Relaxed crystal structures

NbMn2P12 (C2/c), relaxed in r2SCAN:
{"group": "C2/c", "cell": {"a": 16.126, "b": 5.79, "c": 10.662, "beta": 115.74}, "sites": [["Nb", "4e", 0, 0.1965, 0.25], ["Mn", "8f", 0.1816, 0.3106, 0.0469], ["P", "8f", 0.0333, 0.4484, 0.9297], ["P", "8f", 0.0637, 0.1481, 0.6664], ["P", "8f", 0.1188, 0.0492, 0.5083], ["P", "8f", 0.1572, 0.3276, 0.2434], ["P", "8f", 0.1788, 0.3254, 0.8381], ["P", "8f", 0.2264, 0.3219, 0.5739]]}

MnCoP4 (P21212), relaxed in r2SCAN:
{"group": "P2_12_12", "cell": {"a": 4.956, "b": 5.662, "c": 5.461}, "sites": [["Mn", "2a", 0, 0, 0.1283], ["Co", "2a", 0, 0, 0.625], ["P", "4c", 0.1678, 0.3664, 0.1234], ["P", "4c", 0.1724, 0.3724, 0.6271]]}

MnCoP8 (P-1), relaxed in r2SCAN:
{"group": "P-1", "cell": {"a": 4.634, "b": 4.634, "c": 6.883, "alpha": 90.35, "beta": 99.51, "gamma": 89.16}, "sites": [["Mn", "1a", 0, 0, 0], ["Co", "1g", 0, 0.5, 0.5], ["P", "2i", 0.2077, 0.3076, 0.2478], ["P", "2i", 0.2052, 0.193, 0.7475], ["P", "2i", 0.375, 0.6573, 0.0873], ["P", "2i", 0.3773, 0.8483, 0.5824]]}

MnIrP8 (P-1), relaxed in r2SCAN:
{"group": "P-1", "cell": {"a": 4.668, "b": 4.659, "c": 6.996, "alpha": 90.21, "beta": 99.61, "gamma": 90.04}, "sites": [["Mn", "1a", 0, 0, 0], ["Ir", "1g", 0, 0.5, 0.5], ["P", "2i", 0.2112, 0.303, 0.2383], ["P", "2i", 0.2103, 0.1853, 0.7584], ["P", "2i", 0.3724, 0.6584, 0.0848], ["P", "2i", 0.3813, 0.8512, 0.5916]]}

MnSi3P5 (P1), relaxed in r2SCAN:
{"group": "P1", "cell": {"a": 4.866, "b": 5.491, "c": 6.065, "alpha": 85.7, "beta": 68.6, "gamma": 71.14}, "sites": [["Mn", "1a", 0, 0, 0], ["Si", "1a", 0.6455, 0.3969, 0.1264], ["Si", "1a", 0.1443, 0.0274, 0.3134], ["Si", "1a", 0.7499, 0.6546, 0.5777], ["P", "1a", 0.3128, 0.2175, 0.7895], ["P", "1a", 0.3557, 0.5933, 0.8938], ["P", "1a", 0.8307, 0.9861, 0.7017], ["P", "1a", 0.6625, 0.7794, 0.2401], ["P", "1a", 0.2296, 0.3582, 0.4503]]}

MnZnP7 (P1), relaxed in r2SCAN:
{"group": "P1", "cell": {"a": 4.848, "b": 5.467, "c": 6.034, "alpha": 85.61, "beta": 68.54, "gamma": 71.43}, "sites": [["Mn", "1a", 0, 0, 0], ["P", "1a", 0.6361, 0.3888, 0.1109], ["P", "1a", 0.1606, 0.0091, 0.3091], ["Zn", "1a", 0.7615, 0.624, 0.5665], ["P", "1a", 0.3419, 0.199, 0.7738], ["P", "1a", 0.3556, 0.5757, 0.8856], ["P", "1a", 0.8509, 0.9656, 0.6908], ["P", "1a", 0.6595, 0.7608, 0.2276], ["P", "1a", 0.2521, 0.3315, 0.4324]]}

MnSi4P5 (P1), relaxed in r2SCAN:
{"group": "P1", "cell": {"a": 4.908, "b": 5.582, "c": 13.012, "alpha": 98.13, "beta": 80.27, "gamma": 70.57}, "sites": [["Mn", "1a", 0, 0, 0], ["Mn", "1a", 0.8145, 0.8085, 0.5407], ["Si", "1a", 0.6641, 0.4155, 0.0423], ["Si", "1a", 0.8435, 0.7468, 0.2464], ["Si", "1a", 0.4907, 0.3917, 0.3464], ["Si", "1a", 0.087, 0.0078, 0.4535], ["Si", "1a", 0.4922, 0.2333, 0.5961], ["Si", "1a", 0.0234, 0.8957, 0.6791], ["Si", "1a", 0.6832, 0.5774, 0.7994], ["Si", "1a", 0.2796, 0.1785, 0.8937], ["P", "1a", 0.2142, 0.0723, 0.1261], ["P", "1a", 0.7065, 0.8135, 0.0939], ["P", "1a", 0.3047, 0.4291, 0.1923], ["P", "1a", 0.9627, 0.0859, 0.2932], ["P", "1a", 0.5836, 0.7489, 0.4056], ["P", "1a", 0.1592, 0.3968, 0.4928], ["P", "1a", 0.5255, 0.6347, 0.6488], ["P", "1a", 0.1281, 0.2496, 0.7389], ["P", "1a", 0.7846, 0.9272, 0.854], ["P", "1a", 0.3399, 0.5718, 0.9384]]}

MnIrP8 (P-1), relaxed in PBEsol:
{"group": "P-1", "cell": {"a": 4.628, "b": 4.625, "c": 6.95, "alpha": 90.22, "beta": 99.58, "gamma": 89.81}, "sites": [["Mn", "1a", 0, 0, 0], ["Ir", "1g", 0, 0.5, 0.5], ["P", "2i", 0.2081, 0.3024, 0.2366], ["P", "2i", 0.208, 0.1852, 0.7593], ["P", "2i", 0.3687, 0.6631, 0.0832], ["P", "2i", 0.38, 0.8489, 0.5906]]}

MnCoP8 (C2/c), relaxed in PBEsol:
{"group": "C2/c", "cell": {"a": 5.032, "b": 10.363, "c": 10.984, "beta": 90.43}, "sites": [["Mn", "4d", 0.75, 0.25, 0], ["Co", "4e", 0, 0.423, 0.25], ["P", "8f", 0.0358, 0.4054, 0.0471], ["P", "8f", 0.0568, 0.1033, 0.0218], ["P", "8f", 0.7009, 0.2664, 0.2041], ["P", "8f", 0.7007, 0.5719, 0.2128]]}

MnIrP8 (C2/c), relaxed in PBEsol:
{"group": "C2/c", "cell": {"a": 5.087, "b": 10.565, "c": 11.233, "beta": 90.03}, "sites": [["Ir", "4d", 0.75, 0.25, 0], ["Mn", "4e", 0, 0.4315, 0.25], ["P", "8f", 0.0432, 0.4133, 0.0552], ["P", "8f", 0.0698, 0.0976, 0.0282], ["P", "8f", 0.7058, 0.2748, 0.2145], ["P", "8f", 0.7048, 0.5761, 0.2188]]}

MnCoP8 (C2/c), relaxed in r2SCAN:
{"group": "C2/c", "cell": {"a": 5.056, "b": 10.414, "c": 11.144, "beta": 91.48}, "sites": [["Co", "4d", 0.75, 0.25, 0], ["Mn", "4e", 0, 0.4244, 0.25], ["P", "8f", 0.0423, 0.4083, 0.0523], ["P", "8f", 0.0627, 0.1026, 0.0263], ["P", "8f", 0.7009, 0.2688, 0.211], ["P", "8f", 0.7021, 0.572, 0.2188]]}

MnSiP5 (P1), relaxed in PBEsol:
{"group": "P1", "cell": {"a": 4.731, "b": 5.234, "c": 4.737, "alpha": 72, "beta": 96.66, "gamma": 72.78}, "sites": [["Mn", "1a", 0, 0, 0], ["Si", "1a", 0.7181, 0.3373, 0.1551], ["P", "1a", 0.39, 0.8723, 0.4029], ["P", "1a", 0.1422, 0.3433, 0.7197], ["P", "1a", 0.279, 0.6655, 0.8499], ["P", "1a", 0.5854, 0.1437, 0.6027], ["P", "1a", 0.8392, 0.6733, 0.2867]]}

MnSiP5 (Cm), relaxed in PBEsol:
{"group": "Cm", "cell": {"a": 6.328, "b": 7.031, "c": 5.221, "beta": 117.17}, "sites": [["Mn", "2a", 0, 0, 0], ["Si", "2a", 0.4016, 0, 0.1367], ["P", "2a", 0.6061, 0, 0.8689], ["P", "4b", 0.0755, 0.2174, 0.3428], ["P", "4b", 0.944, 0.217, 0.6694]]}

MnSiP5 (Cm), relaxed in r2SCAN:
{"group": "Cm", "cell": {"a": 6.374, "b": 7.067, "c": 5.271, "beta": 117.23}, "sites": [["Mn", "2a", 0, 0, 0], ["Si", "2a", 0.4027, 0, 0.1364], ["P", "2a", 0.6031, 0, 0.8696], ["P", "4b", 0.0747, 0.2192, 0.3452], ["P", "4b", 0.9427, 0.2185, 0.668]]}

MnSiP5 (P-1), relaxed in r2SCAN:
{"group": "P-1", "cell": {"a": 5.305, "b": 5.948, "c": 7.827, "alpha": 60.6, "beta": 88.08, "gamma": 87.09}, "sites": [["Mn", "2i", 0.1409, 0.9376, 0.8081], ["Si", "2i", 0.7017, 0.5238, 0.6754], ["P", "2i", 0.4402, 0.1059, 0.582], ["P", "2i", 0.4471, 0.679, 0.0132], ["P", "2i", 0.8315, 0.2095, 0.6031], ["P", "2i", 0.0721, 0.6384, 0.7241], ["P", "2i", 0.1687, 0.2145, 0.9374]]}

MnSiP5 (C2/m), relaxed in r2SCAN:
{"group": "C2/m", "cell": {"a": 6.377, "b": 7.067, "c": 10.541, "beta": 117.26}, "sites": [["Mn", "4i", 0.9913, 0, 0.2455], ["Si", "4i", 0.3931, 0, 0.3146], ["P", "4i", 0.5932, 0, 0.1809], ["P", "8j", 0.0661, 0.2198, 0.4196], ["P", "8j", 0.9344, 0.218, 0.0811]]}
